Relaxed structures from a DFT study of La on Si's site in a stack of amorphous SiO2 between TaN(001) electrodes with 4.0 more O per nm²

They can include metastable forms and reference structures, such as a clean host or a free molecule. Learned potentials proposed many of the starting structures, and made any amorphous part.

A periodic cell (LaN65O104Si46Ta65), relaxed in r2SCAN:
281
Lattice="11.2093 0 0 0 11.2093 0 0.1542 0.5646 28.8184" pbc="T T T"
N 0.919 7.615 0.049
N 6.922 11.166 0.003
N 0.051 0.75 0.066
N 8.632 2.388 0.092
Ta 10.808 2.921 0.052
N 1.737 3.269 0.076
N 6.046 4.202 0.087
N 3.393 5.969 0.102
N 7.733 6.842 0.115
Ta 9.939 7.319 0.055
Ta 7.207 8.958 0.125
Ta 2.271 1.062 0.195
N 10.312 5.084 0.161
Ta 9.136 0.256 0.262
N 8.21 4.736 1.643
Ta 5.212 8.605 2.014
Ta 4.201 1.726 2.132
N 6.445 2.049 2.135
N 4.06 3.933 2.124
N 1.157 5.32 2.105
N 5.545 6.392 2.136
Ta 2.635 10.282 2.061
N 10.832 2.894 2.224
Ta 3.266 5.97 2.247
N 9.937 7.303 2.215
N 3.062 8.125 2.19
Ta 9.579 9.527 2.17
Ta 6.821 10.96 2.211
N 8.867 0.485 2.325
Ta 11.078 0.645 2.269
Ta 8.572 2.689 2.327
Ta 1.917 3.281 2.252
Ta 6.223 4.267 2.315
Ta 10.213 5.05 2.326
Ta 7.776 6.697 2.335
Ta 0.978 7.528 2.285
N 7.457 8.862 2.282
N 0.559 9.744 2.308
N 4.708 10.786 2.259
N 2.016 1.139 2.351
N 5.046 8.437 4.222
N 4.448 1.543 4.311
Ta 3.819 3.69 4.284
Ta 1.324 5.62 4.288
Ta 5.728 6.384 4.324
Ta 9.866 7.084 4.318
N 2.593 10.251 4.345
N 0.099 0.943 4.429
Ta 6.476 2.235 4.356
Ta 10.619 2.988 4.351
Ta 8.191 4.677 4.421
N 3.552 5.881 4.431
N 9.417 9.265 4.405
N 6.948 11.241 4.358
Ta 9.187 0.241 4.473
N 8.584 2.409 4.515
N 1.603 3.441 4.469
N 0.72 7.775 4.47
Ta 7.197 8.997 4.505
Ta 4.809 10.568 4.481
Ta 2.271 1.298 4.585
N 5.965 4.292 4.598
N 7.784 6.851 4.645
Ta 2.923 8.009 4.582
Ta 0.348 9.946 4.567
N 10.392 5.064 4.707
Ta 4.164 1.671 6.517
N 3.867 3.893 6.546
Ta 5.301 8.65 6.475
Ta 6.883 11 6.545
N 8.952 0.499 6.563
Ta 11.146 0.658 6.625
N 6.409 1.984 6.599
Ta 1.827 3.274 6.638
N 8.173 4.684 6.605
Ta 3.315 6.097 6.619
Ta 1.034 7.595 6.631
Ta 9.493 9.517 6.629
Ta 2.511 10.407 6.56
N 4.691 10.77 6.641
Ta 8.523 2.641 6.718
N 10.772 2.87 6.714
N 1.266 5.435 6.716
N 5.584 6.417 6.681
N 9.989 7.254 6.69
N 3.137 8.303 6.704
N 7.456 8.844 6.72
N 2.028 1.212 6.832
N 0.454 9.7 6.799
Ta 5.991 4.193 6.858
Ta 7.815 6.71 6.902
Ta 10.385 5.031 6.954
Ta 9.012 0.216 8.744
N 4.224 1.656 8.691
N 5.198 8.58 8.652
N 6.845 11.165 8.67
N 11.209 0.794 8.822
N 8.583 2.464 8.81
N 1.76 3.353 8.84
Ta 4.009 3.884 8.841
Ta 8.29 4.675 8.843
N 3.42 6.001 8.765
Ta 9.86 7.226 8.807
N 0.877 7.628 8.824
Ta 2.954 8.105 8.818
N 9.502 9.323 8.831
N 2.568 10.326 8.773
Ta 6.312 2.259 8.882
Ta 7.314 8.965 8.921
Ta 4.792 10.672 8.886
Ta 10.786 3.051 9.006
Ta 5.673 6.401 8.961
Ta 0.439 9.905 8.981
N 6.165 4.373 9.135
Ta 1.175 5.431 9.137
N 7.77 6.846 9.149
Ta 2.16 1.193 9.242
N 10.294 5.17 9.301
O 8.755 11.403 10.634
O 3.191 8.349 10.712
O 4.851 10.687 10.685
O 4.013 3.899 10.811
O 5.295 6.782 10.843
O 7.146 9.023 10.826
O 5.981 2.126 10.918
O 0.305 9.759 10.899
O 2.454 1.214 10.987
O 10.762 2.666 10.993
O 1.507 5.552 11.062
O 9.668 8.067 11.6
Si 5.233 3.336 11.679
O 8.743 4.035 11.687
Si 4.255 7.661 11.708
Si 9.766 2.864 12.225
O 7.773 6.266 12.194
Si 10.63 9.309 12.162
Si 8.497 11.401 12.194
O 6.203 4.423 12.319
Si 6.652 9.289 12.325
La 4.102 0.389 12.566
Si 2.097 5.732 12.567
O 5.105 8.818 12.581
O 6.976 10.878 12.648
O 8.721 1.692 12.679
Si 7.704 4.752 12.711
O 3.361 6.749 12.695
Si 8.673 7.436 12.751
O 9.665 10.443 12.796
O 2.281 10.375 12.995
O 4.577 2.8 13.121
O 2.592 4.364 13.282
O 7.635 8.514 13.354
O 0.16 8.668 13.463
O 0.942 6.2 13.587
O 10.329 3.256 13.728
O 9.606 6.803 13.882
Si 3.839 3.892 14.148
Si 11.131 7.234 14.217
O 8.082 4.375 14.259
Si 2.013 10.36 14.531
O 4.708 5.102 14.855
Si 9.255 3.434 14.96
O 3.35 11.188 15.176
O 0.7 11.07 15.267
O 3.462 2.937 15.394
O 8.555 2.055 15.493
O 1.882 9.024 15.516
O 5.945 1.973 15.723
O 11.099 7.171 15.828
O 9.96 4.05 16.297
Si 7.355 1.545 16.433
Si 4.636 2.586 16.467
Si 4.846 5.411 16.48
Si 0.929 9.987 16.497
O 7.243 11.135 16.619
O 8.586 7.595 16.741
O 6.025 6.513 16.775
Si 3.503 11.183 16.826
Si 10.181 7.817 16.992
O 3.372 5.794 17.072
O 10.777 9.358 17.086
O 5.157 3.955 17.167
O 4.726 10.203 17.174
O 3.962 1.44 17.375
O 2.084 10.674 17.455
O 1.016 4.418 17.579
Si 7.175 7.397 17.563
Si 10.758 3.692 17.68
Si 6.243 10.4 17.698
O 10.807 2.046 17.86
O 7.448 2.201 17.933
O 6.72 8.893 17.943
Si 2.305 5.237 18.179
O 10.499 7.134 18.401
O 1.842 1.914 18.97
O 10.024 4.222 19.04
O 1.784 6.545 18.982
O 7.448 6.67 18.975
O 6.231 11.375 19.002
Si 0.363 1.317 19.109
O 3.108 4.211 19.166
O 0.406 10.926 19.341
Si 7.108 1.504 19.369
Si 0.387 7.097 19.594
Si 2.69 2.855 19.948
O 8.502 1.019 20.049
O 0.579 8.532 20.263
O 3.903 1.882 20.376
O 6.305 2.499 20.4
O 10.968 1.791 20.523
Si 9.94 4.849 20.55
Si 7.825 6.747 20.538
O 11.02 6.044 20.655
Si 0.407 10.057 20.734
O 8.414 5.287 20.872
O 8.932 7.859 21.074
O 7.61 10.079 21.068
O 1.756 3.313 21.204
Si 8.76 11.212 21.29
Si 5.106 2.011 21.441
O 10.189 10.453 21.413
O 6.653 7.481 21.466
Si 0.299 2.768 21.669
O 10.368 3.888 21.77
O 1.636 10.277 21.797
Si 7.729 8.686 21.866
O 5.923 0.866 22.257
O 8.501 0.775 22.7
O 4.234 2.632 22.711
O 0.411 1.932 23.019
Si 2.244 10.229 23.32
Si 7.075 1.064 23.403
O 7.827 9.178 23.393
O 3.445 11.348 23.427
O 2.822 8.802 23.872
Si 3.724 1.672 23.964
O 7.117 2.545 24.075
O 0.987 10.517 24.28
Si 0.808 2.235 24.546
O 6.681 11.253 24.574
O 2.364 1.928 24.784
O 0.822 3.832 24.759
O 8.651 7.524 24.906
Si 8.444 9.118 24.898
O 5.748 4.591 25.02
O 3.987 6.655 24.977
O 5.127 9.097 24.962
O 9.71 10.111 25.042
O 4.815 2.01 25.105
Si 3.74 8.267 25.117
O 10.523 5.768 25.191
Si 6.087 3.015 25.257
O 11.047 1.28 25.444
Si 11.118 10.842 25.419
Si 6.008 10.256 25.647
Si 0.326 4.777 25.95
Si 4.851 5.625 25.909
Si 9.411 6.616 25.963
O 7.406 9.495 26.162
O 3.145 8.552 26.625
O 8.456 5.554 26.722
O 6.682 2.77 26.756
O 5.202 11.037 26.774
O 4.019 4.622 26.887
O 1.314 5.711 26.851
O 5.727 6.619 26.866
O 0.403 10.372 26.867
O 10.852 3.713 26.98
O 10.083 7.672 26.982
Ta 8.288 4.939 28.513
Ta 3.213 8.722 28.545
N 5.325 8.973 28.56
N 2.719 10.752 28.622
N 4.494 2.113 28.702
Ta 6.54 2.597 28.678
Ta 4.94 11.096 28.731
Ta 3.989 4.309 28.807
Ta 1.418 6.033 28.756
Ta 5.843 6.961 28.751
N 9.525 9.947 28.773
Ta 0.511 10.311 28.796

A periodic cell (LaN65O104Si46Ta65), relaxed in r2SCAN:
281
Lattice="11.2093 0 0 0 11.2093 0 0.1542 0.5646 28.8184" pbc="T T T"
N 8.662 2.38 0.049
Ta 10.806 2.958 0.03
N 1.747 3.259 0.035
N 6.038 4.217 0.048
Ta 9.938 7.285 0.03
N 0.915 7.616 0.048
N 0.043 0.751 0.073
N 10.33 5.085 0.119
N 3.417 5.987 0.071
N 7.742 6.836 0.071
Ta 7.198 8.956 0.068
Ta 9.121 0.195 0.232
Ta 2.267 1.056 0.176
N 8.234 4.722 1.591
Ta 5.213 8.59 1.959
Ta 2.687 10.301 2.04
Ta 4.202 1.723 2.123
N 6.468 2.055 2.088
N 4.095 3.92 2.105
N 1.166 5.341 2.069
N 5.574 6.392 2.107
Ta 9.564 9.533 2.146
N 10.876 2.9 2.182
Ta 1.933 3.31 2.212
Ta 3.307 5.952 2.223
N 9.967 7.304 2.193
N 3.076 8.126 2.156
N 7.442 8.852 2.226
N 0.565 9.725 2.202
N 4.759 10.794 2.231
Ta 6.882 10.996 2.168
N 8.93 0.499 2.35
Ta 11.109 0.641 2.269
N 2.031 1.158 2.332
Ta 8.621 2.666 2.276
Ta 6.261 4.279 2.269
Ta 10.219 5.059 2.291
Ta 7.809 6.682 2.31
Ta 1.017 7.518 2.259
N 5.075 8.474 4.164
N 4.507 1.557 4.283
Ta 6.545 2.261 4.264
Ta 10.663 3.001 4.258
Ta 3.845 3.687 4.268
Ta 1.382 5.63 4.26
Ta 5.728 6.453 4.346
Ta 9.869 7.089 4.32
N 2.621 10.244 4.307
N 6.993 11.263 4.331
N 0.121 0.949 4.431
Ta 8.213 4.673 4.406
N 3.59 5.883 4.414
N 0.756 7.782 4.401
Ta 7.21 9.031 4.446
N 9.439 9.279 4.363
Ta 0.344 9.954 4.414
Ta 4.868 10.579 4.429
Ta 2.297 1.305 4.543
N 8.652 2.439 4.544
N 1.628 3.438 4.451
N 5.975 4.321 4.512
Ta 2.959 8.017 4.546
Ta 9.191 0.271 4.599
N 10.439 5.066 4.643
N 7.791 6.875 4.584
Ta 4.189 1.642 6.476
N 6.367 1.967 6.465
N 3.939 3.895 6.543
Ta 5.29 8.596 6.455
Ta 2.629 10.495 6.512
Ta 6.874 11.039 6.513
Ta 11.095 0.692 6.604
Ta 1.902 3.329 6.623
N 8.273 4.715 6.593
Ta 3.399 6.105 6.601
N 5.64 6.419 6.582
N 10.059 7.295 6.579
Ta 1.076 7.603 6.557
N 7.462 8.902 6.631
Ta 9.541 9.548 6.597
N 0.558 9.759 6.616
N 4.753 10.755 6.63
N 10.771 2.926 6.681
Ta 6.068 4.196 6.74
N 1.342 5.457 6.662
N 3.135 8.333 6.662
N 8.934 0.503 6.764
N 1.99 1.265 6.75
Ta 8.446 2.615 6.757
Ta 10.463 5.104 6.894
Ta 7.9 6.795 6.856
N 4.309 1.657 8.634
Ta 6.529 2.282 8.622
N 0.924 7.674 8.699
N 5.203 8.606 8.65
N 2.589 10.35 8.69
N 6.856 11.201 8.651
N 11.194 0.875 8.833
Ta 10.759 3.105 8.764
N 1.789 3.42 8.84
Ta 8.261 4.849 8.798
N 3.482 5.983 8.771
Ta 9.864 7.279 8.777
Ta 3.031 8.152 8.781
Ta 7.32 9.017 8.827
N 9.462 9.41 8.83
Ta 0.367 9.933 8.806
Ta 9.055 0.318 8.932
N 8.683 2.578 8.913
Ta 4.075 3.844 8.852
N 6.162 4.456 8.918
Ta 1.185 5.497 9.033
N 7.686 6.909 9.044
Ta 2.196 1.246 9.05
Ta 4.761 10.766 9.104
N 10.305 5.199 9.217
Ta 5.586 6.488 9.264
O 3.159 8.43 10.677
O 7.047 9.112 10.699
O 8.713 0.284 10.814
O 2.424 1.208 10.798
O 4.446 3.59 10.753
O 0.348 9.524 10.759
O 4.799 10.804 10.827
O 1.392 5.652 11.026
O 5.422 6.556 10.979
O 9.718 7.563 11.168
O 8.224 5.322 11.595
O 7.028 3.053 11.653
O 9.68 3.174 11.927
Si 10.653 8.825 11.859
Si 5.417 3.19 11.995
Si 8.655 6.771 12.218
Si 3.56 8.411 12.212
Si 6.606 8.995 12.238
O 0.484 1.489 12.4
Si 8.269 3.85 12.365
Si 8.579 11.006 12.356
Si 1.957 5.788 12.524
O 9.607 9.782 12.575
O 4.816 1.891 12.662
O 7.467 7.698 12.743
O 5.078 8.711 12.654
O 2.971 7.027 12.807
Si 10.347 2.043 12.946
O 7.157 10.402 12.871
La 2.67 1.544 13.037
O 2.847 4.492 12.983
O 2.718 9.614 13.004
O 5.441 4.419 13.096
O 0.222 8.152 13.124
O 9.099 1.024 13.252
O 9.518 6.396 13.52
O 0.843 5.778 13.727
O 8.273 3.9 14.018
Si 4.13 4.613 13.987
Si 10.947 6.895 14.057
O 10.588 2.779 14.396
Si 2.293 9.899 14.497
O 0.838 10.686 14.726
O 3.768 3.279 14.895
O 4.37 5.824 15.023
O 3.36 11.05 15.078
Si 9.258 3.242 15.181
O 10.711 7.197 15.623
O 1.961 8.846 15.711
O 8.534 1.952 15.838
O 5.957 2.119 15.794
Si 4.596 2.836 16.22
Si 0.834 9.994 16.246
O 9.753 4.142 16.457
Si 4.624 5.743 16.632
Si 7.219 1.595 16.655
Si 3.297 11.396 16.712
O 10.65 9.463 16.824
O 3.623 1.757 16.941
O 8.375 7.86 16.856
Si 10.005 7.931 16.883
O 6.99 11.212 16.878
O 4.982 4.19 17.014
O 5.844 6.744 17.014
O 1.764 11.004 17.152
O 3.183 6.009 17.313
O 4.415 10.51 17.443
O 0.858 4.517 17.739
Si 10.61 3.756 17.796
Si 7.014 7.614 17.754
O 10.767 2.112 17.898
Si 5.957 10.561 17.961
O 7.237 2.327 18.117
O 6.41 9.043 18.195
O 10.495 7.287 18.267
Si 2.156 5.317 18.362
O 1.828 1.922 19.011
Si 0.334 1.35 19.121
O 9.81 4.21 19.135
O 7.429 6.834 19.098
O 3.039 4.254 19.222
O 1.633 6.565 19.233
O 6.004 11.542 19.254
O 0.376 10.957 19.355
Si 6.96 1.635 19.559
Si 0.19 7.176 19.615
Si 2.626 2.898 20.003
O 8.378 1.098 20.139
O 0.377 8.585 20.323
O 3.848 1.952 20.45
O 10.911 1.844 20.52
O 6.229 2.654 20.612
Si 9.733 4.867 20.623
O 10.702 6.144 20.615
Si 7.7 6.798 20.687
Si 0.326 10.12 20.767
O 8.207 5.296 20.982
O 7.54 10.114 21.127
O 1.66 3.386 21.219
O 8.813 7.87 21.281
Si 8.674 11.263 21.348
O 10.122 10.551 21.442
Si 5.003 2.083 21.57
O 6.505 7.562 21.556
Si 0.216 2.813 21.687
O 10.274 3.928 21.816
O 1.586 10.308 21.797
Si 7.598 8.746 21.976
O 5.811 0.894 22.336
O 8.42 0.805 22.763
O 4.096 2.678 22.81
O 0.376 1.946 23.015
Si 2.171 10.256 23.332
Si 6.993 1.097 23.456
O 7.684 9.253 23.491
O 3.357 11.385 23.481
O 2.76 8.835 23.878
Si 3.627 1.695 24.061
O 7.032 2.595 24.071
O 0.879 10.529 24.248
Si 0.73 2.254 24.557
O 0.774 3.858 24.698
O 6.635 11.311 24.652
O 2.266 1.914 24.891
O 8.601 7.556 24.913
O 5.08 9.13 24.948
O 5.702 4.63 24.989
O 3.943 6.686 24.956
Si 8.365 9.143 24.963
O 10.515 5.803 25.149
Si 3.692 8.295 25.114
O 9.626 10.138 25.096
O 4.744 2.056 25.166
Si 6.025 3.061 25.27
O 10.94 1.302 25.426
Si 11.044 10.868 25.412
Si 5.936 10.283 25.675
Si 0.314 4.804 25.91
Si 4.816 5.663 25.886
Si 9.398 6.631 25.934
O 7.328 9.513 26.23
O 3.11 8.57 26.619
O 6.667 2.809 26.741
O 8.452 5.552 26.676
O 1.321 5.724 26.802
O 5.711 6.648 26.826
O 0.394 10.404 26.839
O 5.1 11.072 26.764
O 10.865 3.729 26.942
O 4.001 4.644 26.862
O 10.085 7.678 26.949
Ta 8.259 4.934 28.466
Ta 3.224 8.73 28.548
N 5.327 8.989 28.498
N 2.714 10.756 28.615
N 4.508 2.141 28.712
Ta 6.591 2.61 28.665
Ta 1.455 6.004 28.713
Ta 5.848 6.978 28.718
Ta 4.954 11.115 28.729
N 7.094 11.722 28.747
Ta 3.984 4.33 28.783
N 9.551 9.899 28.753
Ta 0.512 10.342 28.758

A periodic cell (LaN65O104Si46Ta65), relaxed in r2SCAN:
281
Lattice="11.2093 0 0 0 11.2093 0 0.1542 0.5646 28.8184" pbc="T T T"
Ta 10.815 2.889 0.047
N 0.054 0.724 0.065
N 8.638 2.36 0.102
N 1.74 3.24 0.075
N 6.047 4.175 0.091
N 3.394 5.94 0.109
N 7.734 6.812 0.118
Ta 9.934 7.277 0.056
N 0.919 7.589 0.06
Ta 7.211 8.937 0.13
Ta 2.268 1.032 0.203
N 10.311 5.051 0.163
Ta 9.135 0.225 0.268
N 8.216 4.704 1.643
Ta 5.208 8.575 2.017
Ta 4.198 1.688 2.147
N 6.439 2.018 2.141
N 4.061 3.898 2.118
N 1.157 5.285 2.102
N 5.545 6.361 2.149
Ta 2.641 10.253 2.065
N 10.824 2.864 2.221
Ta 1.915 3.248 2.248
N 9.937 7.274 2.21
N 3.057 8.093 2.198
Ta 9.559 9.501 2.183
Ta 6.83 10.935 2.198
N 8.866 0.463 2.346
Ta 11.067 0.62 2.27
Ta 8.563 2.656 2.331
Ta 6.226 4.242 2.31
Ta 10.213 5.017 2.331
Ta 3.264 5.936 2.253
Ta 7.777 6.662 2.337
Ta 0.973 7.489 2.288
N 7.447 8.824 2.282
N 0.549 9.701 2.284
N 4.715 10.751 2.281
N 2.008 1.103 2.359
N 5.036 8.43 4.226
N 4.445 1.521 4.33
Ta 3.814 3.66 4.276
Ta 1.318 5.583 4.288
Ta 9.872 7.066 4.314
N 0.08 0.896 4.439
Ta 6.482 2.199 4.36
Ta 10.612 2.961 4.359
Ta 8.184 4.64 4.417
N 3.549 5.848 4.437
Ta 5.719 6.382 4.354
N 9.409 9.225 4.402
N 2.568 10.211 4.372
N 6.93 11.189 4.36
Ta 9.16 0.199 4.513
N 8.578 2.368 4.511
N 1.595 3.402 4.457
N 0.73 7.732 4.489
Ta 7.191 8.951 4.504
Ta 0.319 9.903 4.517
Ta 4.787 10.552 4.507
Ta 2.255 1.263 4.587
N 5.954 4.265 4.581
N 7.796 6.815 4.632
Ta 2.919 7.964 4.577
N 10.383 5.042 4.709
Ta 4.137 1.647 6.526
Ta 5.294 8.645 6.482
N 8.881 0.46 6.607
Ta 11.076 0.604 6.637
N 6.404 1.988 6.603
Ta 1.819 3.265 6.616
N 3.852 3.861 6.555
N 8.137 4.653 6.587
Ta 3.308 6.053 6.636
N 5.562 6.404 6.63
Ta 9.517 9.489 6.632
Ta 2.587 10.418 6.586
Ta 6.816 10.971 6.551
Ta 8.563 2.625 6.703
N 10.773 2.846 6.708
N 1.242 5.402 6.709
N 9.979 7.235 6.699
Ta 1.032 7.552 6.663
N 3.13 8.275 6.67
N 7.468 8.834 6.708
N 0.52 9.672 6.667
N 4.684 10.765 6.697
N 1.966 1.19 6.794
Ta 5.959 4.174 6.839
Ta 7.788 6.679 6.875
Ta 10.344 5.019 6.951
N 4.215 1.631 8.699
N 5.17 8.561 8.663
N 6.819 11.139 8.698
Ta 9.011 0.217 8.765
N 11.155 0.795 8.813
N 8.561 2.436 8.806
N 1.733 3.376 8.824
Ta 8.249 4.632 8.823
N 3.401 5.933 8.793
Ta 9.861 7.173 8.826
N 0.86 7.6 8.846
Ta 2.972 7.998 8.754
N 9.452 9.293 8.837
Ta 0.324 9.884 8.793
N 2.535 10.298 8.82
Ta 6.324 2.202 8.924
Ta 4.012 3.851 8.883
Ta 5.673 6.335 8.899
Ta 7.286 8.963 8.919
Ta 10.753 3.008 9.026
Ta 4.782 10.672 8.983
Ta 2.098 1.256 9.085
N 6.16 4.307 9.123
N 7.768 6.833 9.108
Ta 1.144 5.411 9.185
N 10.261 5.118 9.305
O 8.752 11.405 10.633
O 4.02 3.703 10.814
O 5.332 6.622 10.775
O 3.224 8.225 10.756
O 7.145 9.013 10.802
O 4.685 10.728 10.771
O 2.125 1.225 10.867
O 6.068 2.056 10.863
O 0.35 9.737 10.877
O 10.739 2.636 10.989
O 1.448 5.486 11.109
O 9.633 7.95 11.46
O 8.722 3.957 11.698
Si 4.336 7.458 11.705
Si 5.194 3.098 11.759
La 2.629 10.354 11.785
Si 10.571 9.203 12.037
Si 9.756 2.809 12.245
O 7.698 6.159 12.2
Si 8.488 11.338 12.202
O 6.169 4.26 12.293
Si 6.673 9.239 12.336
O 5.211 8.584 12.515
Si 2.101 5.602 12.615
O 3.444 6.506 12.634
O 8.758 1.609 12.715
Si 7.643 4.634 12.716
Si 8.668 7.31 12.668
O 9.668 10.341 12.724
O 7.016 10.8 12.657
O 4.545 2.658 13.183
O 2.536 4.212 13.299
O 7.721 8.442 13.299
O 0.211 8.566 13.26
O 2.994 9.215 13.638
O 10.321 3.193 13.742
O 1.052 6.179 13.702
O 9.68 6.665 13.726
Si 11.143 7.215 14.142
Si 3.826 3.773 14.152
O 8.05 4.27 14.259
O 4.685 5.054 14.812
O 1.11 10.71 14.944
Si 9.229 3.342 14.971
Si 2.593 9.885 14.976
O 3.44 2.953 15.49
O 3.663 11.008 15.507
O 8.556 1.961 15.556
O 10.995 7.427 15.727
O 5.993 2.195 15.771
O 9.962 4.001 16.265
O 2.074 8.982 16.268
Si 4.817 5.498 16.409
Si 7.295 1.576 16.504
Si 4.668 2.723 16.527
Si 0.927 10.171 16.493
O 5.985 6.636 16.684
O 8.501 7.85 16.686
O 6.925 11.207 16.733
Si 10.101 8.104 16.899
O 10.661 9.674 16.931
O 3.33 5.888 16.971
Si 3.459 11.371 17.092
O 5.146 4.114 17.215
O 1.833 11.256 17.37
O 4.087 1.598 17.511
O 1.004 4.484 17.534
Si 7.103 7.534 17.511
Si 10.788 3.683 17.638
O 10.927 2.045 17.831
O 4.441 10.335 17.847
Si 6.059 10.493 17.945
O 7.496 2.226 18.002
O 6.55 8.966 17.995
Si 2.274 5.361 18.1
O 10.47 7.462 18.318
O 1.724 6.691 18.838
O 7.468 6.757 18.882
O 1.95 2.043 19.023
O 9.996 4.204 18.964
Si 0.511 1.347 19.087
O 3.07 4.413 19.169
O 6.297 11.464 19.225
O 0.538 10.963 19.415
Si 7.199 1.592 19.473
Si 0.349 7.227 19.496
Si 2.741 3.052 19.976
O 8.601 1.105 20.136
O 0.6 8.564 20.336
O 4.013 2.152 20.38
Si 9.921 4.879 20.445
O 11.066 1.865 20.472
O 6.438 2.619 20.51
O 10.972 6.096 20.465
Si 7.832 6.797 20.451
O 8.393 5.321 20.767
Si 0.48 10.096 20.791
O 8.958 7.872 21.035
O 7.705 10.119 21.072
O 1.798 3.438 21.251
Si 8.839 11.255 21.339
O 6.669 7.538 21.39
Si 5.184 2.117 21.477
O 10.275 10.517 21.479
Si 0.329 2.854 21.631
O 10.381 3.965 21.694
Si 7.769 8.705 21.832
O 1.723 10.297 21.838
O 5.954 0.895 22.24
O 8.534 0.767 22.77
O 4.284 2.638 22.777
O 0.388 2.003 22.984
Si 7.083 1.052 23.41
O 7.847 9.157 23.377
Si 2.306 10.222 23.358
O 3.524 11.318 23.497
O 2.851 8.777 23.893
Si 3.757 1.66 23.998
O 7.117 2.524 24.105
O 1.038 10.508 24.306
Si 0.81 2.239 24.511
O 6.644 11.229 24.557
O 2.36 1.908 24.75
O 0.85 3.829 24.771
O 8.648 7.508 24.911
Si 8.461 9.105 24.88
O 5.768 4.574 25.04
O 3.985 6.617 24.988
O 5.155 9.038 24.995
O 9.74 10.082 25.024
Si 3.757 8.23 25.132
O 4.808 2.008 25.177
O 10.52 5.745 25.193
Si 6.094 2.996 25.283
O 11.052 1.273 25.407
Si 11.134 10.837 25.406
Si 6.017 10.229 25.647
Si 4.858 5.599 25.917
Si 0.328 4.762 25.951
Si 9.406 6.594 25.96
O 7.434 9.498 26.151
O 3.152 8.517 26.638
O 8.454 5.531 26.724
O 6.703 2.756 26.779
O 5.206 11.002 26.78
O 4.023 4.595 26.894
O 1.312 5.696 26.857
O 5.725 6.597 26.876
O 0.393 10.376 26.872
O 10.853 3.693 26.981
O 10.086 7.642 26.986
Ta 8.289 4.911 28.513
Ta 3.224 8.688 28.551
N 5.332 8.947 28.563
N 2.72 10.722 28.626
N 4.495 2.086 28.715
Ta 6.546 2.565 28.69
Ta 4.936 11.068 28.731
Ta 3.993 4.277 28.806
Ta 1.416 6.009 28.757
Ta 5.844 6.935 28.76
N 9.537 9.911 28.787
Ta 0.518 10.296 28.793
N 7.079 11.701 28.813
